Relaxed surfaces of BiLu3Mo2O12 (P2/c)

Miller indices refer to the conventional cell with roughly a = 7.6 Å, b = 5.3 Å, c = 11.2 Å, beta = 104.0°. A slab's termination, or an adsorbate's site, needn't be the most stable one. Unless it was free, the lattice is the bulk crystal's, which may come from another functional.

A (013) slab (8 Bi, 24 Lu, 16 Mo and 96 O atoms), relaxed in r2SCAN+U:
144
Lattice="7.6229 0 0 -2.6713 19.3489 0 0 0 27.2543" pbc="T T F"
O 4.855 3.876 7.395
O 0.59 11.179 7.851
O 1.625 1.674 8.149
O 1.464 8.402 8.23
O 5.053 14.37 8.317
O 4.29 0.908 8.448
O 3.756 11.997 8.396
O 3.437 17.664 8.416
O 5.146 8.319 8.525
O 0.215 18.037 8.588
O 2.175 14.276 8.719
O -0.555 4.72 8.765
Bi -0.756 6.958 8.925
Mo 2.683 0.447 8.96
Mo 5.203 3.926 9.04
Mo 1.245 10.074 9.041
Bi -2.252 16.773 9.024
Lu 1.313 3.702 9.071
Lu 3.284 7.53 9.239
Lu 5.102 10.341 9.23
Mo 3.782 13.557 9.193
Lu 6.242 0.197 9.431
Lu 0.234 13.182 9.42
O 6.244 2.441 9.487
O 3.072 9.71 9.498
Lu 1.872 16.539 9.492
O 3.48 3.513 9.645
O 4.883 5.829 9.553
O -1.974 18.944 9.672
O -1.631 12.258 9.817
O -0.138 15.301 9.829
O 1.679 5.954 9.991
O -0.195 9.446 9.991
O 1.443 11.58 10.243
O 3.882 15.763 10.247
O 2.688 0.998 10.714
O 2.117 18.448 10.657
O 1.205 3.642 11.101
O -0.584 6.794 11.073
O 3.571 13.249 11.065
O 5.146 9.953 11.347
O 3.681 7.681 11.35
O -1.305 16.872 11.381
O 5.171 3.966 11.599
O 0.231 13.513 11.633
O 1.549 15.849 11.646
O 6.775 0.32 11.678
Mo 1.241 5.692 11.825
Mo -0.233 15.437 11.842
Lu 3.248 2.925 11.912
Lu -1.378 19.009 11.862
Bi 6.879 2.707 12.049
Lu 5.102 6.073 11.999
O 2.097 9.62 12.019
Bi 5.765 12.253 12.059
Lu -0.14 8.806 12.189
O 2.892 5.178 12.304
Lu 3.628 15.243 12.348
Lu 1.89 12.01 12.36
Mo 2.43 18.882 12.45
Mo 3.788 9.228 12.461
O -1.882 14.566 12.572
O -0.149 10.932 12.729
O 0.67 18.469 12.715
O 4.759 1.419 12.761
O 3.477 17.411 12.82
O -0.041 4.89 12.928
O 1.293 7.167 12.868
O 1.525 1.713 13.033
O 5.591 8.062 13.008
O 3.884 11.108 13.166
O 2.358 13.879 13.603
O -0.078 15.982 13.651
O -1.603 18.752 14.088
O 6.984 2.449 14.246
O 3.426 8.798 14.221
O 4.992 5.621 14.326
O 3.658 3.344 14.386
O -1.197 12.449 14.434
O 0.192 9.093 14.494
O 1.61 11.392 14.539
O 2.429 18.928 14.525
O 4.162 15.294 14.683
Mo 1.163 1.284 14.793
Mo -0.15 10.979 14.804
Lu -1.348 14.617 14.906
Lu 0.39 17.85 14.894
O 2.06 5.333 14.95
Lu 5.091 1.706 15.065
O 2.854 0.891 15.235
Bi 5.696 7.804 15.205
Bi 4.139 17.607 15.195
Lu -0.151 4.439 15.255
Lu 1.704 7.586 15.343
Mo 3.71 4.819 15.429
Lu 3.659 10.851 15.392
Mo 2.513 14.424 15.413
O 5.8 10.191 15.576
O 0.731 14.011 15.608
O 2.05 16.347 15.621
O -0.22 6.546 15.655
O 7.428 0.559 15.907
O 1.271 2.83 15.904
O 3.585 12.988 15.874
O 5.535 3.718 16.181
O 3.747 6.87 16.154
O -1.29 16.612 16.189
O 2.264 9.514 16.541
O 0.164 11.412 16.597
O -1.602 14.098 17.007
O 0.837 18.281 17.012
O 5.147 1.065 17.263
O 3.272 4.557 17.263
O 2.418 14.559 17.426
O 3.911 17.603 17.438
O 1.472 6.998 17.61
O 4.254 10.917 17.582
O 0.069 4.683 17.702
O 1.879 0.802 17.757
O 6.33 8.07 17.767
Lu -1.29 10.314 17.824
Lu 0.408 13.321 17.762
Lu 2.046 16.679 17.835
Lu 7.472 0.171 18.024
Lu 1.668 2.982 18.015
Mo -1.502 16.303 18.061
Mo 3.707 0.438 18.213
Mo -0.251 6.585 18.214
Lu 3.638 6.81 18.183
Bi 4.533 13.088 18.23
Bi 5.708 3.553 18.33
Mo 2.269 10.064 18.294
O 5.506 5.791 18.489
O 0.106 15.584 18.535
O -0.194 2.192 18.73
O 2.066 11.823 18.666
O 0.662 9.603 18.806
O -1.156 12.197 18.838
O 4.85 15.49 18.937
O -1.476 17.863 18.858
O 3.488 2.11 19.024
O 3.327 8.837 19.106
O 1.69 18.682 19.403
O 0.097 6.635 19.859

A (013) slab (8 Bi, 24 Lu, 16 Mo and 96 O atoms), relaxed in r2SCAN+U with the first 60 atoms held:
144
Lattice="7.6229 0 0 -2.6713 19.3489 0 0 0 26.8187" pbc="T T F"
O 3.587 7.818 11.2
O 3.418 13.239 11.196
O -0.569 6.624 11.432
O 5.213 4.043 11.489
O 1.537 15.832 11.547
O -1.241 16.9 11.454
O 0.198 13.516 11.605
O 6.856 0.336 11.671
Lu 3.144 2.928 11.926
Mo 1.128 5.662 11.929
Lu 4.923 6.182 11.928
Mo -0.207 15.411 11.878
Lu -1.307 19.061 11.898
Bi 6.955 2.685 12.091
O 2.079 9.732 12.061
O 2.872 5.199 12.197
Bi 5.619 12.245 12.168
Lu 0.028 8.748 12.331
Mo 3.823 9.268 12.33
Lu 1.808 12.003 12.333
Lu 3.587 15.218 12.361
Mo 2.487 18.868 12.38
O -1.905 14.594 12.588
O 4.754 1.414 12.654
O 0.744 18.447 12.712
O 5.52 8.306 12.826
O -0.262 10.887 12.769
O 3.521 17.379 12.804
O 1.533 1.691 13.062
O 1.365 7.112 13.058
O 0.095 4.717 13.155
O 3.878 11.184 13.207
O 2.251 13.936 13.611
O 0.029 15.924 13.643
O -1.597 18.677 14.047
O 4.857 5.794 14.1
O 3.587 3.4 14.196
O 3.418 8.82 14.192
O 7.054 2.206 14.428
O -1.241 12.481 14.45
O 1.537 11.414 14.543
O 2.542 18.974 14.485
O 0.198 9.097 14.6
O 4.185 15.266 14.666
Mo 1.128 1.244 14.924
Lu 4.923 1.763 14.924
Mo -0.207 10.993 14.874
Lu -1.307 14.642 14.894
Lu 0.472 17.858 14.922
O 2.079 5.313 15.057
Bi 4.284 17.615 15.086
O 2.872 0.78 15.193
Bi 5.619 7.827 15.164
Lu 0.028 4.33 15.326
Mo 3.823 4.849 15.326
Lu 1.808 7.584 15.328
Lu 3.587 10.799 15.356
Mo 2.487 14.449 15.376
O 5.718 10.175 15.584
O 2.082 16.345 15.65
O 4.921 3.672 7.591
O 2.433 5.642 7.854
O 0.087 11.152 8.035
O 1.725 1.67 8.123
O 1.088 8.451 8.086
O 4.925 14.402 8.246
O 3.584 12.073 8.371
O 4.36 0.882 8.495
O 5.091 8.35 8.487
O 3.474 17.618 8.454
O 0.265 18.023 8.609
O 2.107 14.28 8.847
Lu 1.564 4.088 8.858
O -0.59 4.737 8.899
Lu 3.135 7.307 8.907
Mo 2.724 0.469 8.965
Mo 1.02 9.997 9.035
Lu 4.886 10.407 9.032
Bi -0.841 6.987 9.069
Bi -2.175 16.738 9.071
Mo 5.273 3.895 9.217
O 2.864 9.685 9.217
Mo 3.765 13.584 9.256
Lu 6.326 0.193 9.399
Lu 0.098 13.126 9.427
Lu 1.865 16.513 9.42
O 6.249 2.38 9.741
O 4.858 5.901 9.654
O -1.912 18.933 9.694
O 3.481 3.514 9.774
O -0.258 15.271 9.843
O 5.714 12.407 9.859
O 1.52 6.186 10.2
O -0.19 9.248 10.21
O 1.298 11.537 10.259
O 3.938 15.688 10.282
O 2.717 1.002 10.739
O 2.188 18.422 10.652
O 1.099 3.742 11.085
O 4.884 10.177 11.162
O 0.71 14.024 15.698
O 3.52 12.983 15.875
O 1.405 2.769 16.03
O 5.543 3.887 15.966
O -0.085 6.569 16.107
O 0.116 0.323 16.154
O -1.186 16.633 16.224
O 3.766 6.925 16.256
O 2.222 9.396 16.605
O 0.116 11.391 16.661
O -1.653 14.168 17.035
O 5.173 1.26 17.149
O 1.001 18.354 17.079
O 3.428 4.571 17.215
O 2.446 14.536 17.489
O 4.141 10.86 17.597
O 4.046 17.483 17.551
O 0.133 4.584 17.661
O 5.98 7.949 17.754
Lu -1.379 10.309 17.84
Lu 0.369 13.328 17.792
Lu 2.159 16.593 17.824
Mo -0.349 6.398 18.009
O 2 0.796 18.089
Lu 1.745 2.985 18.108
Mo -1.499 16.228 18.082
Mo 3.835 0.465 18.205
Bi 5.643 3.304 18.239
Bi 4.436 13.121 18.181
Lu 4.923 19.346 18.229
Lu 4.085 6.996 18.309
Mo 2.222 10.041 18.331
O 0.14 15.55 18.533
O 0.58 9.54 18.743
O 1.986 11.773 18.744
O -0.199 2.112 18.762
O 1.081 6.835 18.842
O -1.236 12.18 18.81
O -1.34 17.767 18.946
O 3.698 2.283 18.982
O 5.776 5.76 18.963
O 4.906 15.412 19.048
O 3.273 8.823 19.2
O 1.96 18.921 19.461

A (21-1) slab (8 Bi, 24 Lu, 16 Mo and 96 O atoms), relaxed in r2SCAN+U with the first 58 atoms held:
144
Lattice="12.3905 0 0 -6.1469 11.5378 0 0 0 27.5786" pbc="T T F"
O -0.681 3.73 11.695
O -3.898 9.275 11.669
Lu 7.271 3.667 11.763
O -0.833 8.514 11.766
Lu 7.213 7.366 12.034
Mo 4.086 9.801 11.998
O -0.79 11.213 12.022
O 2.733 5.999 12.119
Mo -2.07 9.863 12.05
Bi 4.218 1.8 12.204
Lu 1.408 4.201 12.209
Bi 10.472 1.895 12.284
Lu -5.255 11.032 12.279
Mo -1.776 5.37 12.437
O 5.811 9.235 12.369
O 9.333 4.02 12.466
Mo 4.458 5.433 12.49
Lu 1.33 7.867 12.454
Lu 7.419 0.028 12.725
O -3.014 6.72 12.722
O 0.051 5.959 12.819
O -3.166 11.504 12.793
O 6.495 5.306 13.013
O 6.392 2.139 13.131
O 3.446 8.5 13.106
O 3.516 3.826 13.255
O 3.478 11.172 13.256
O 0.156 1.273 13.358
O -2.249 9.302 13.777
O 0.703 9.626 13.801
O 4.444 6.118 14.22
O 1.084 3.565 14.324
O 7.366 7.757 14.323
O -1.792 5.252 14.447
O -4.993 10.429 14.472
O 10.495 2.085 14.565
O 4.549 1.432 14.76
O 1.619 7.425 14.786
O 7.614 0.671 14.856
Lu -2.819 7.363 14.854
Mo 0.142 1.958 15.089
Mo 6.377 2.021 15.141
O 7.657 3.371 15.113
Lu -2.877 11.061 15.125
O 5.033 9.694 15.21
Bi 6.518 5.496 15.295
Lu 3.708 7.896 15.3
Lu 3.192 3.19 15.369
Bi 0.382 5.591 15.374
Lu 9.777 0.025 15.544
O 1.867 1.392 15.459
Mo 0.524 9.066 15.528
O -0.757 7.715 15.557
Mo 6.758 9.128 15.58
Lu 9.719 3.724 15.816
O -0.714 10.415 15.813
O 5.281 3.661 15.883
O 2.351 9.654 15.909
O 8.36 2.199 7.528
O 0.443 5.878 8.007
O 2.943 0.474 8.207
O 2.815 7.549 8.177
O 2.969 3.166 8.296
O 6.553 5.791 8.275
O 5.79 9.91 8.366
O 9.352 4.798 8.509
O -0.185 9.485 8.472
O -3.076 7.419 8.677
O 0.472 2.169 8.774
O 9.446 0.105 8.928
Bi -4.573 9.656 8.918
Lu -1.178 11.37 8.944
Mo 8.208 6.009 9.022
Mo 1.844 6.245 9.027
Bi 1.948 9.891 9.146
Lu 11.542 0.313 9.198
O 7.02 0.39 9.221
Mo 2.247 1.841 9.199
Mo 8.421 1.773 9.158
Lu 4.962 3.782 9.191
O 3.697 5.562 9.248
Lu 4.956 7.47 9.185
Lu -0.791 4.134 9.478
O 10.205 2.406 9.623
O 7.083 3.112 9.625
Lu -1.121 7.992 9.624
O 4.436 1.741 9.873
O 7.001 7.882 9.856
O 1.264 4.757 10.107
O -2.162 9.917 10.091
O -4.933 11.469 10.107
O 1.106 7.459 10.206
O 4.015 9.026 10.351
O -1.554 5.907 10.637
O 7.922 5.608 10.744
O 2.164 2.338 11.008
O 5.082 4.041 11.282
O 5.111 6.689 11.324
O 5.048 11.398 11.262
O 8.328 1.602 11.423
O 1.972 9.95 11.392
O 8.663 5.789 16.155
O -3.518 8.978 16.186
O 11.88 0.702 16.254
O -0.482 3.35 16.296
O 5.795 7.53 16.316
O 2.436 5.053 16.571
O 9.069 1.783 16.835
O 6.154 1.483 16.941
O 6.828 9.903 17.228
O -2.653 11.47 17.373
O 3.336 2.634 17.472
O 3.386 7.459 17.472
O 0.615 9.011 17.487
O 0.164 5.65 17.706
O 3.843 11.046 17.723
O 9.908 4.279 17.954
O 6.786 4.985 17.956
Lu -0.426 10.937 17.955
Lu 5.391 3.257 18.101
O 0.903 1.829 18.331
Lu -0.362 3.609 18.387
Mo 2.353 5.55 18.38
Mo 8.57 5.617 18.42
O -2.42 7.001 18.358
Lu 5.449 7.078 18.381
Bi -3.495 9.038 18.432
Lu 5.887 11.458 18.393
Mo 2.756 1.146 18.551
Mo 8.783 1.382 18.557
Lu -0.369 7.559 18.635
O 7.544 7.286 18.651
Bi 3.026 9.273 18.661
O 4.128 5.222 18.804
O 1.529 11.51 18.901
O 7.638 2.593 19.07
O -1.362 9.444 19.107
O 5.054 9.018 19.213
O 10.438 1.6 19.303
O 1.632 4.225 19.282
O 1.657 6.917 19.371
O -4.362 11.38 19.402
O 4.157 1.513 19.572
O 8.631 5.192 20.05

A (110) slab (6 Bi, 18 Lu, 12 Mo and 72 O atoms), relaxed in r2SCAN+U:
108
Lattice="9.3063 0 0 -2.1881 10.9653 0 0 0 30.048" pbc="T T F"
O 3.671 3.875 7.655
Lu 3.621 1.745 8.516
O 3.958 6.657 8.614
Mo 3.366 5.035 8.983
O 0.784 10.746 8.952
O 1.583 5.19 9.133
Bi 0.125 2.873 9.469
O 7.045 2.769 9.591
O 1.254 8.269 9.649
O 4.489 10.62 9.596
O 2.325 2.599 9.77
O 4.864 1.47 10.079
Lu 3.395 8.398 10.114
O 4.455 4.367 10.256
Mo 6.671 1.145 10.549
O 7.714 6.423 10.468
Mo 0.589 9.875 10.549
O -1.219 10.017 10.674
O 8.683 1.341 10.778
Lu 0.545 6.422 10.757
O -0.293 4.206 11.004
Lu 6.776 4.536 11.077
O 2.861 6.466 11.133
O 2.332 9.73 11.377
O 2.768 0.488 11.665
Lu 3.638 2.589 11.705
Bi 7.048 8.084 11.699
O 5.879 2.765 11.948
O 4.504 8.23 11.975
O 0.062 8.269 11.963
O 6.709 0.364 12.216
O 1.436 2.83 12.207
O 5.633 5.999 12.328
Lu 0.722 0.682 12.39
Mo 3.882 6.365 12.72
O 3.398 4.608 12.88
O 0.676 5.713 12.894
Mo 0.319 3.924 13.135
O 7.727 4.35 13.3
Lu 3.46 9.694 13.282
O 6.934 9.935 13.387
O 2.732 7.531 13.682
O -0.411 2.132 13.772
O 7.453 7.51 13.795
O 3.923 2.097 13.901
Bi 6.606 2.215 13.925
Lu 0.43 7.748 14.113
O 1.388 9.892 14.079
O 1.738 0.726 14.427
O 1.293 3.84 14.653
O 4.546 6.013 14.667
Lu 6.752 5.757 14.916
O 5.427 0.406 15.046
Mo 3.461 0.528 14.985
O 4.873 9.337 15.001
Lu 3.547 3.986 15.132
Mo 6.838 9.215 15.063
O 5.754 3.73 15.381
O -0.299 5.903 15.395
O -0.744 9.017 15.621
Lu 0.563 1.995 15.935
O 6.724 10.816 15.969
Bi 3.694 7.528 16.123
O 6.377 7.646 16.147
O 2.847 2.233 16.253
O 1.404 7.611 16.276
O 7.568 2.212 16.366
O 2.573 5.393 16.748
O 1.178 10.774 16.661
Lu 6.84 0.049 16.766
Mo 0.674 5.819 16.913
O 0.317 4.03 17.154
O 6.902 5.135 17.168
Mo 6.417 3.378 17.328
O 4.667 3.744 17.72
Lu 0.272 9.061 17.658
O -0.443 6.913 17.841
O 3.59 9.379 17.832
O 0.932 1.474 18.085
O 5.796 1.513 18.073
O 4.421 6.978 18.1
Bi 3.251 1.659 18.348
Lu 6.662 7.154 18.343
O -1.775 9.255 18.383
O 7.968 0.013 18.671
O 7.439 3.277 18.915
Lu 3.524 5.207 18.971
O 1.287 5.537 19.044
Lu 0.449 3.321 19.291
O 1.617 8.402 19.27
O 0.024 10.692 19.374
Mo 3.629 8.598 19.499
Mo -1.784 10.834 19.499
O 2.586 3.32 19.579
O 5.845 5.376 19.792
Lu 6.905 1.345 19.934
O 5.436 8.273 19.969
O -1.332 7.144 20.278
O -0.26 1.474 20.399
O 3.255 6.974 20.457
O 3.622 10.088 20.452
Bi 0.868 6.87 20.579
O -0.589 4.554 20.915
Mo 6.934 4.709 21.064
O -1.979 9.962 21.096
O 6.342 3.086 21.434
Lu 6.679 7.998 21.532
O 6.629 5.868 22.393

A (11-2) slab (6 Bi, 18 Lu, 12 Mo and 72 O atoms), relaxed in r2SCAN+U:
108
Lattice="9.3063 0 0 0.9935 13.0353 0 0 0 25.5839" pbc="T T F"
O 6.122 7.314 7.082
O 4.741 2.937 7.356
O 1.651 2.921 7.554
O 8.995 6.854 7.781
O 7.494 4.827 8.102
O 2.713 5.058 8.116
O 1.6 9.538 8.136
Lu 0.478 4.78 8.233
Mo 3.26 3.164 8.288
Mo 7.163 6.67 8.263
Bi 10.158 11.614 8.265
O 8.825 1.138 8.384
O 7.656 12.135 8.437
Lu 5.526 0.859 8.502
O 3.105 11.848 8.455
Lu 3.61 9.884 8.784
O 5.864 10.107 8.836
O 3.474 1.415 8.951
Lu 9.759 8.273 9.483
O 7.544 7.888 9.572
O 8.788 10.29 9.649
O 5.885 6.04 9.718
O 6.744 1.912 9.798
O 8.903 3.465 9.784
Mo 7.028 10.966 9.864
Mo 8.999 1.62 10.044
O 0.965 5.967 9.995
Bi 3.462 6.154 9.979
O 3.698 3.786 10.066
Lu 6.79 4.075 10.083
O 5.837 12.527 10.114
O 1.19 12.588 10.229
O 2.672 8.39 10.26
Lu 3.566 12.917 10.305
O 1.434 1.87 10.499
O 3.826 10.645 10.772
O 6.68 9.697 11.284
O 7.936 5.466 11.413
Lu 6.769 7.484 11.616
O 9.235 7.685 11.635
O 7.834 11.91 11.637
O 8.409 1.297 11.881
O 2.511 5.612 11.932
Mo 9.7 5.702 11.86
O 4.545 7.715 11.852
Bi 5.935 0.953 11.953
O 3.656 1.353 12.016
Lu 2.61 3.25 11.973
O 5.852 3.466 11.979
Mo 3.366 9.291 11.954
O 1.646 10.062 12.128
O 0.529 3.931 12.332
Lu 9.926 12.036 12.326
O 2.834 12.645 12.453
O 4.523 10.069 13.131
O 5.834 5.747 13.252
Lu 6.737 10.678 13.257
O 5.711 12.652 13.456
Mo 2.998 0.388 13.63
O 0.512 6.213 13.605
Lu 3.753 6.429 13.611
O 2.707 8.326 13.568
Bi 9.735 8.726 13.631
O 1.818 1.964 13.732
Mo 5.969 3.977 13.723
O 3.852 4.067 13.652
O 7.261 8.382 13.703
O 6.435 1.993 13.948
O 8.829 10.804 13.947
Lu 8.9 2.194 13.968
O 7.734 4.213 14.171
O 9.983 13.017 14.3
O 3.53 12.069 14.812
O 4.929 7.809 15.085
O 3.691 1.289 15.324
Lu 3.791 9.797 15.279
O 6.167 10.126 15.355
Lu 8.88 5.604 15.501
O 2.665 5.892 15.518
Mo 6.67 8.058 15.54
O 1.52 10.187 15.47
Bi 2.901 3.525 15.605
O 5.398 3.712 15.588
Mo 9.635 11.748 15.72
O 6.766 6.214 15.8
O 8.926 7.766 15.786
O 0.479 3.638 15.866
O 7.875 12.424 15.935
O 8.126 1.791 16.012
Lu 5.911 1.406 16.101
O 2.889 8.263 16.633
O 1.493 12.607 16.748
Lu 3.746 12.83 16.8
Lu 0.838 8.819 17.082
O 9.007 10.579 17.147
O 4.252 10.866 17.128
O 6.845 8.54 17.2
Mo 8.507 3.009 17.321
Mo 3.103 6.515 17.296
Bi 6.505 11.1 17.319
O 4.763 0.141 17.448
Lu 5.885 4.899 17.351
O 3.651 4.62 17.468
O 8.176 4.852 17.482
O 6.675 2.825 17.803
O 4.712 6.758 18.029
O 1.622 6.741 18.228
O 0.241 2.365 18.502
